Relaxed surfaces of CaPd5Ge2 (I4/mmm)

Miller indices refer to the conventional cell with roughly a = 4.2 Å, c = 14.7 Å. A slab's termination, or an adsorbate's site, needn't be the most stable one. Unless it was free, the lattice is the bulk crystal's, which may come from another functional.

A (101) slab (6 Ca, 12 Ge and 30 Pd atoms), relaxed in r2SCAN with the first 20 atoms held:
48
Lattice="7.8032 0 0 2.3097 8.1705 0 0 0 27.2366" pbc="T T F"
Pd 1.366 1.82 11.582
Pd 2.52 5.905 11.582
Ge 3.407 3.449 12.031
Ge 4.562 7.534 12.031
Pd 4.128 1.039 12.428
Pd 5.283 5.124 12.428
Pd 6.648 2.532 13.023
Pd 7.803 6.618 13.023
Pd 1.366 4.026 13.618
Pd 2.52 8.111 13.618
Ge 2.086 1.616 14.016
Ge 3.241 5.701 14.016
Pd 4.128 3.245 14.464
Pd 5.283 7.33 14.464
Ca 5.494 0.653 15.059
Ca 6.648 4.738 15.059
Pd 8.014 2.146 15.654
Pd 9.169 6.232 15.654
Ge 2.252 3.775 16.103
Ge 3.407 7.86 16.103
Pd 2.471 1.392 7.824
Ge 5.931 7.381 8.011
Ge 6.175 3.497 8.234
Pd 7.648 5.597 8.344
Pd 5.39 1.077 8.35
Pd 4.751 5.35 8.862
Pd 7.966 2.17 9.047
Ge 2.223 5.941 8.972
Pd 2.5 3.601 9.619
Pd 3.668 7.812 9.665
Ge 3.515 1.273 9.951
Pd 5.306 2.963 10.534
Pd 6.397 7.017 10.521
Ca 6.61 0.295 10.932
Ca 7.799 4.433 10.997
Pd 2.978 1.375 16.531
Pd 4.116 5.433 16.524
Pd 6.537 6.974 16.915
Pd 5.592 2.838 17.075
Pd 7.39 0.806 17.894
Pd 8.236 3.649 17.872
Pd 8.733 6.4 18.311
Pd 3.251 3.498 18.407
Pd 4.312 7.563 18.422
Ca 4.72 0.784 18.966
Ge 1.573 1.769 18.999
Ca 6.014 5.011 18.98
Ge 2.95 5.735 19.306

A (101) slab (6 Ca, 12 Ge and 30 Pd atoms), relaxed in r2SCAN with the first 25 atoms held:
48
Lattice="7.8032 0 0 2.3097 8.1705 0 0 0 27.2366" pbc="T T F"
Pd 2.471 1.392 6.574
Ge 5.931 7.381 6.761
Ge 6.175 3.497 6.984
Pd 5.39 1.077 7.1
Pd 7.648 5.597 7.094
Pd 4.751 5.35 7.612
Ge 2.223 5.941 7.722
Pd 7.966 2.17 7.797
Pd 2.5 3.601 8.369
Pd 3.668 7.812 8.415
Ge 3.515 1.273 8.701
Pd 5.306 2.963 9.284
Pd 6.397 7.017 9.271
Ca 6.61 0.295 9.682
Ca 7.799 4.433 9.747
Pd 1.366 1.82 10.332
Pd 2.52 5.905 10.332
Ge 3.407 3.449 10.781
Ge 4.562 7.534 10.781
Pd 4.128 1.039 11.178
Pd 5.283 5.124 11.178
Pd 6.648 2.532 11.773
Pd 7.803 6.618 11.773
Pd 1.366 4.026 12.368
Pd 2.52 8.111 12.368
Ge 2.128 1.609 12.757
Ge 3.325 5.673 12.782
Pd 5.242 7.375 13.183
Pd 4.066 3.228 13.254
Ca 6.646 4.726 13.845
Ca 5.524 0.659 13.891
Pd 8.034 2.147 14.209
Pd 9.208 6.21 14.257
Ge 2.131 3.866 14.942
Ge 3.205 7.857 14.946
Pd 2.866 1.394 15.282
Pd 4.067 5.453 15.294
Pd 6.428 7.004 15.667
Pd 5.498 2.875 15.827
Pd 7.314 0.91 16.62
Pd 8.117 3.612 16.591
Pd 8.718 6.425 16.918
Pd 3.168 3.514 17.188
Pd 4.224 7.596 17.205
Ca 4.654 0.796 17.707
Ca 5.957 5.044 17.736
Ge 1.485 1.803 17.818
Ge 2.853 5.76 18.091

A (101) slab with S added as an adsorbate (6 Ca, 12 Ge, 30 Pd and 1 S atoms), relaxed in r2SCAN with the first 25 atoms held:
49
Lattice="7.8032 0 0 2.3097 8.1705 0 0 0 27.2366" pbc="T T F"
Pd 2.471 1.392 6.574
Ge 5.931 7.381 6.761
Ge 6.175 3.497 6.984
Pd 5.39 1.077 7.1
Pd 7.648 5.597 7.094
Pd 4.751 5.35 7.612
Ge 2.223 5.941 7.722
Pd 7.966 2.17 7.797
Pd 2.5 3.601 8.369
Pd 3.668 7.812 8.415
Ge 3.515 1.273 8.701
Pd 5.306 2.963 9.284
Pd 6.397 7.017 9.271
Ca 6.61 0.295 9.682
Ca 7.799 4.433 9.747
Pd 1.366 1.82 10.332
Pd 2.52 5.905 10.332
Ge 3.407 3.449 10.781
Ge 4.562 7.534 10.781
Pd 4.128 1.039 11.178
Pd 5.283 5.124 11.178
Pd 6.648 2.532 11.773
Pd 7.803 6.618 11.773
Pd 1.366 4.026 12.368
Pd 2.52 8.111 12.368
Ge 2.144 1.605 12.753
Ge 3.353 5.663 12.781
Pd 5.223 7.377 13.211
Pd 4.042 3.242 13.283
Ca 5.513 0.681 13.903
Ca 6.628 4.717 13.855
Pd 8.048 2.141 14.185
Pd 9.21 6.207 14.214
Ge 3.151 7.862 14.948
Ge 2.114 3.894 14.955
Pd 2.868 1.394 15.286
Pd 4.062 5.472 15.338
Pd 6.495 6.986 15.664
Pd 5.468 2.888 15.867
Pd 7.281 0.944 16.602
Pd 8.087 3.582 16.559
Pd 8.886 6.37 16.874
Pd 3.141 3.502 17.194
Pd 4.229 7.632 17.16
Ge 1.451 1.81 17.807
Ca 4.646 0.767 17.884
Ca 6.049 5.066 17.926
Ge 3.027 5.737 18.111
S 7.91 6.677 19.005

A (101) slab with S added as an adsorbate (6 Ca, 12 Ge, 30 Pd and 1 S atoms), relaxed in r2SCAN with the first 25 atoms held:
49
Lattice="7.8032 0 0 2.3097 8.1705 0 0 0 27.2366" pbc="T T F"
Pd 2.471 1.392 6.574
Ge 5.931 7.381 6.761
Ge 6.175 3.497 6.984
Pd 5.39 1.077 7.1
Pd 7.648 5.597 7.094
Pd 4.751 5.35 7.612
Ge 2.223 5.941 7.722
Pd 7.966 2.17 7.797
Pd 2.5 3.601 8.369
Pd 3.668 7.812 8.415
Ge 3.515 1.273 8.701
Pd 5.306 2.963 9.284
Pd 6.397 7.017 9.271
Ca 6.61 0.295 9.682
Ca 7.799 4.433 9.747
Pd 1.366 1.82 10.332
Pd 2.52 5.905 10.332
Ge 3.407 3.449 10.781
Ge 4.562 7.534 10.781
Pd 4.128 1.039 11.178
Pd 5.283 5.124 11.178
Pd 6.648 2.532 11.773
Pd 7.803 6.618 11.773
Pd 1.366 4.026 12.368
Pd 2.52 8.111 12.368
Ge 2.145 1.6 12.765
Ge 3.321 5.669 12.796
Pd 5.256 7.347 13.223
Pd 4.007 3.251 13.285
Ca 5.472 0.688 13.82
Ca 6.657 4.749 13.9
Pd 8.02 2.091 14.156
Pd 9.203 6.315 14.23
Ge 1.924 3.95 14.973
Ge 3.287 7.812 14.961
Pd 2.824 1.32 15.294
Pd 4.11 5.425 15.258
Pd 5.373 2.817 15.741
Pd 6.72 7.109 15.833
Pd 7.025 0.578 16.422
Pd 7.918 3.297 16.586
Pd 8.934 5.862 16.875
Pd 2.967 3.5 17.089
Pd 4.316 7.416 17.228
Ge 1.283 1.54 17.639
Ca 6.102 4.989 17.849
Ca 4.541 1.143 17.948
Ge 3.007 5.644 18.368
S 4.186 3.684 19.272

A (101) slab with S added as an adsorbate (6 Ca, 12 Ge, 30 Pd and 1 S atoms), relaxed in r2SCAN with the first 25 atoms held:
49
Lattice="7.8032 0 0 2.3097 8.1705 0 0 0 27.2366" pbc="T T F"
Pd 2.471 1.392 6.574
Ge 5.931 7.381 6.761
Ge 6.175 3.497 6.984
Pd 5.39 1.077 7.1
Pd 7.648 5.597 7.094
Pd 4.751 5.35 7.612
Ge 2.223 5.941 7.722
Pd 7.966 2.17 7.797
Pd 2.5 3.601 8.369
Pd 3.668 7.812 8.415
Ge 3.515 1.273 8.701
Pd 5.306 2.963 9.284
Pd 6.397 7.017 9.271
Ca 6.61 0.295 9.682
Ca 7.799 4.433 9.747
Pd 1.366 1.82 10.332
Pd 2.52 5.905 10.332
Ge 3.407 3.449 10.781
Ge 4.562 7.534 10.781
Pd 4.128 1.039 11.178
Pd 5.283 5.124 11.178
Pd 6.648 2.532 11.773
Pd 7.803 6.618 11.773
Pd 1.366 4.026 12.368
Pd 2.52 8.111 12.368
Ge 2.139 1.609 12.747
Ge 3.309 5.669 12.767
Pd 5.232 7.379 13.182
Pd 4.049 3.223 13.314
Ca 6.643 4.696 13.845
Ca 5.538 0.675 13.893
Pd 8.068 2.146 14.213
Pd 9.189 6.209 14.244
Ge 3.213 7.844 14.918
Ge 2.122 3.89 14.965
Pd 4.081 5.474 15.242
Pd 2.893 1.382 15.302
Pd 6.478 6.974 15.622
Pd 5.45 2.869 15.839
Pd 7.428 0.837 16.635
Pd 8.198 3.58 16.657
Pd 8.748 6.367 16.892
Pd 3.207 3.631 17.191
Pd 4.276 7.516 17.186
Ge 1.787 1.723 17.683
Ca 4.684 0.597 17.811
Ca 5.967 5.171 17.85
S 6.466 2.562 18.101
Ge 2.819 5.828 18.198
